Relaxed structures: Fm-3m Ir(111) on P4/mmm MnPt(101)

4 cells of Ir(111) on 1 of MnPt(101), with [10-1] along [1-1-1]; the film is strained by +4.3% and −1.7% in the plane and −0.5% along its normal. The learned potential PET-MAD placed the film on the substrate, for up to three pairs of terminations. DFT then relaxed up to 6 Å on each side of the interface, with the rest of the substrate held and the rest of the film rigid, and the same atoms of each slab alone.

The interface (Ir24Mn12Pt12), relaxed in r2SCAN+rVV10:
48
Lattice="5.4112 0 0 2.4604 4.8195 0 0 0 38.4" pbc="T T F"
Mn 0.495 0.303 7.069
Pt 3.2 0.303 7.069
Pt 1.725 2.713 7.069
Mn 4.431 2.713 7.069
Mn 1.97 1.206 9.303
Pt 4.676 1.206 9.303
Pt 3.2 3.616 9.303
Mn 5.906 3.616 9.303
Mn 3.445 2.11 11.537
Pt 6.151 2.11 11.537
Pt 4.676 4.519 11.537
Mn 7.381 4.519 11.537
Mn 0.984 0.603 13.767
Pt 3.688 0.602 13.759
Pt 2.213 3.012 13.759
Mn 4.92 3.013 13.767
Mn 2.453 1.503 15.984
Pt 5.147 1.496 15.982
Pt 3.672 3.906 15.982
Mn 6.388 3.913 15.984
Pt 6.631 2.406 18.155
Pt 5.156 4.815 18.155
Mn 3.93 2.409 18.262
Mn 7.866 4.818 18.262
Ir 2.585 1.586 20.444
Ir 5.304 1.594 20.439
Ir 3.828 4.003 20.439
Ir 6.521 3.996 20.444
Ir 2.708 0.004 22.625
Ir 1.232 2.414 22.625
Ir 3.928 2.408 22.613
Ir 7.864 4.818 22.613
Ir 1.328 0.816 24.814
Ir 4.036 0.818 24.814
Ir 2.561 3.228 24.814
Ir 5.263 3.226 24.814
Ir 2.663 1.635 27.021
Ir 5.369 1.635 27.021
Ir 3.893 4.044 27.021
Ir 6.599 4.044 27.021
Ir 0.061 0.039 29.208
Ir 2.767 0.039 29.208
Ir 1.291 2.448 29.208
Ir 3.997 2.448 29.208
Ir 1.396 0.855 31.348
Ir 4.102 0.855 31.348
Ir 2.626 3.264 31.348
Ir 5.332 3.264 31.348

The strained slab of Fm-3m Ir(111) alone (Ir24), relaxed in r2SCAN+rVV10:
24
Lattice="5.4112 0 0 2.4604 4.8195 0 0 0 24" pbc="T T F"
Ir 2.586 1.588 6.565
Ir 5.292 1.588 6.565
Ir 3.816 3.998 6.565
Ir 6.522 3.998 6.565
Ir 2.701 0.003 8.713
Ir 5.407 0.003 8.713
Ir 3.932 2.412 8.713
Ir 6.637 2.412 8.713
Ir 1.328 0.819 10.901
Ir 4.034 0.819 10.901
Ir 2.558 3.229 10.901
Ir 5.264 3.229 10.901
Ir 2.654 1.633 13.111
Ir 5.359 1.633 13.111
Ir 3.884 4.043 13.111
Ir 6.59 4.043 13.111
Ir 0.052 0.037 15.298
Ir 2.758 0.037 15.298
Ir 1.282 2.446 15.298
Ir 3.988 2.446 15.298
Ir 1.387 0.853 17.439
Ir 4.093 0.853 17.439
Ir 2.617 3.263 17.439
Ir 5.323 3.263 17.439
